Relaxed crystal structures

TbTcAl (Imma), relaxed in r2SCAN:
{"group": "Imma", "cell": {"a": 5.338, "b": 5.596, "c": 7.552}, "sites": [["Tb", "4e", 0, 0.25, 0.6163], ["Tc", "4c", 0.25, 0.25, 0.25], ["Al", "4a", 0, 0, 0]]}

LuCuAl (Imma), relaxed in r2SCAN:
{"group": "Imma", "cell": {"a": 5.299, "b": 5.357, "c": 7.339}, "sites": [["Lu", "4e", 0, 0.25, 0.6228], ["Cu", "4c", 0.25, 0.25, 0.25], ["Al", "4a", 0, 0, 0]]}

ScCuAl (Imma), relaxed in r2SCAN:
{"group": "Imma", "cell": {"a": 5.159, "b": 5.243, "c": 7.168}, "sites": [["Sc", "4e", 0, 0.25, 0.6226], ["Cu", "4c", 0.25, 0.25, 0.25], ["Al", "4a", 0, 0, 0]]}

TiCuAl (Imma), relaxed in r2SCAN:
{"group": "Imma", "cell": {"a": 4.947, "b": 5.077, "c": 6.906}, "sites": [["Ti", "4e", 0, 0.25, 0.6249], ["Cu", "4c", 0.25, 0.25, 0.25], ["Al", "4a", 0, 0, 0]]}

TiCuAl (Imma), relaxed in PBEsol:
{"group": "Imma", "cell": {"a": 4.893, "b": 5.068, "c": 6.873}, "sites": [["Ti", "4e", 0, 0.25, 0.6259], ["Cu", "4c", 0.25, 0.25, 0.25], ["Al", "4a", 0, 0, 0]]}

LuPdAl (Imma), relaxed in r2SCAN:
{"group": "Imma", "cell": {"a": 5.373, "b": 5.507, "c": 7.362}, "sites": [["Lu", "4e", 0, 0.25, 0.6278], ["Pd", "4a", 0, 0, 0], ["Al", "4c", 0.25, 0.25, 0.25]]}
